Relaxed structures: WNi8

In WNi8, every Ni atom was replaced by Cu or Ru. Each began in the structure of WNi8, and the atoms and the lattice relaxed within its symmetry.

WNi8 (I4/mmm), relaxed in LDA (VASP):
{"group": "I4/mmm", "cell": {"a": 7.368, "c": 3.499}, "sites": [["Ni", "8h", 0.1676, 0.1676, 0.5], ["Ni", "8i", 0, 0.3346, 0], ["W", "2a", 0, 0, 0]]}

WNi8 (I4/mmm), relaxed in BEEF-vdW (VASP):
{"group": "I4/mmm", "cell": {"a": 7.584, "c": 3.595}, "sites": [["Ni", "8h", 0.1669, 0.1669, 0.5], ["Ni", "8i", 0, 0.3338, 0], ["W", "2a", 0, 0, 0]]}

WNi8 (I4/mmm), relaxed in r2SCAN+rVV10 (our DFT code):
{"group": "I4/mmm", "cell": {"a": 7.436, "c": 3.523}, "sites": [["Ni", "8h", 0.1674, 0.1674, 0.5], ["Ni", "8i", 0, 0.3344, 0], ["W", "2a", 0, 0, 0]]}

WNi8 (I4/mmm), relaxed in HSE12 (our DFT code):
{"group": "I4/mmm", "cell": {"a": 7.418, "c": 3.546}, "sites": [["Ni", "8h", 0.166, 0.166, 0.5], ["Ni", "8i", 0, 0.3323, 0], ["W", "2a", 0, 0, 0]]}

WCu8 (I4/mmm), unstable to distortion according to a learned potential, relaxed in BEEF-vdW (VASP):
{"group": "I4/mmm", "cell": {"a": 9.289, "c": 2.685}, "sites": [["Cu", "8h", 0.1714, 0.1714, 0.5], ["Cu", "8i", 0, 0.3327, 0], ["W", "2a", 0, 0, 0]]}

WCu8 (I4/mmm), unstable to distortion according to a learned potential, relaxed in r2SCAN+rVV10 (our DFT code):
{"group": "I4/mmm", "cell": {"a": 9.012, "c": 2.647}, "sites": [["Cu", "8h", 0.1722, 0.1722, 0.5], ["Cu", "8i", 0, 0.3333, 0], ["W", "2a", 0, 0, 0]]}

WCu8 (I4/mmm), unstable to distortion according to a learned potential, relaxed in HSE06 (our DFT code):
{"group": "I4/mmm", "cell": {"a": 9.287, "c": 2.618}, "sites": [["Cu", "8h", 0.1713, 0.1713, 0.5], ["Cu", "8i", 0, 0.3329, 0], ["W", "2a", 0, 0, 0]]}

WCu8 (I4/mmm), unstable to distortion according to a learned potential, relaxed in HSE12 (our DFT code):
{"group": "I4/mmm", "cell": {"a": 9.309, "c": 2.607}, "sites": [["Cu", "8h", 0.1713, 0.1713, 0.5], ["Cu", "8i", 0, 0.3328, 0], ["W", "2a", 0, 0, 0]]}

WRu8 (I4/mmm), relaxed in LDA (VASP):
{"group": "I4/mmm", "cell": {"a": 8.003, "c": 3.763}, "sites": [["Ru", "8h", 0.1685, 0.1685, 0.5], ["Ru", "8i", 0, 0.3349, 0], ["W", "2a", 0, 0, 0]]}

WRu8 (I4/mmm), relaxed in BEEF-vdW (VASP):
{"group": "I4/mmm", "cell": {"a": 8.165, "c": 3.841}, "sites": [["Ru", "8h", 0.1681, 0.1681, 0.5], ["Ru", "8i", 0, 0.3345, 0], ["W", "2a", 0, 0, 0]]}

WRu8 (I4/mmm), relaxed in r2SCAN+rVV10 (our DFT code):
{"group": "I4/mmm", "cell": {"a": 8.067, "c": 3.791}, "sites": [["Ru", "8h", 0.1686, 0.1686, 0.5], ["Ru", "8i", 0, 0.3348, 0], ["W", "2a", 0, 0, 0]]}

WRu8 (I4/mmm), relaxed in HSE12 (our DFT code):
{"group": "I4/mmm", "cell": {"a": 8.019, "c": 3.772}, "sites": [["Ru", "8h", 0.1704, 0.1704, 0.5], ["Ru", "8i", 0, 0.3348, 0], ["W", "2a", 0, 0, 0]]}

WCu8 (I4/mmm), held on the lattice of WNi8, relaxed in r2SCAN (our DFT code):
{"group": "I4/mmm", "cell": {"a": 7.461, "c": 3.535}, "sites": [["Cu", "8h", 0.1704, 0.1704, 0.5], ["Cu", "8i", 0, 0.3367, 0], ["W", "2a", 0, 0, 0]]}

WCu8 (I4/mmm), held on the lattice of WNi8, relaxed in PBEsol (our DFT code):
{"group": "I4/mmm", "cell": {"a": 7.443, "c": 3.528}, "sites": [["Cu", "8h", 0.1702, 0.1702, 0.5], ["Cu", "8i", 0, 0.3366, 0], ["W", "2a", 0, 0, 0]]}

WCu8 (I4/mmm), held on the lattice of WNi8, relaxed in BEEF-vdW (VASP):
{"group": "I4/mmm", "cell": {"a": 7.584, "c": 3.595}, "sites": [["Cu", "8h", 0.1701, 0.1701, 0.5], ["Cu", "8i", 0, 0.3365, 0], ["W", "2a", 0, 0, 0]]}

WCu8 (I4/mmm), held on the lattice of WNi8, relaxed in r2SCAN+rVV10 (our DFT code):
{"group": "I4/mmm", "cell": {"a": 7.436, "c": 3.523}, "sites": [["Cu", "8h", 0.1705, 0.1705, 0.5], ["Cu", "8i", 0, 0.3368, 0], ["W", "2a", 0, 0, 0]]}

WCu8 (I4/mmm), held on the lattice of WNi8, relaxed in HSE06 (our DFT code):
{"group": "I4/mmm", "cell": {"a": 7.439, "c": 3.551}, "sites": [["Cu", "8h", 0.1701, 0.1701, 0.5], ["Cu", "8i", 0, 0.3365, 0], ["W", "2a", 0, 0, 0]]}

WCu8 (I4/mmm), held on the lattice of WNi8, relaxed in HSE12 (our DFT code):
{"group": "I4/mmm", "cell": {"a": 7.418, "c": 3.545}, "sites": [["Cu", "8h", 0.1702, 0.1702, 0.5], ["Cu", "8i", 0, 0.3366, 0], ["W", "2a", 0, 0, 0]]}
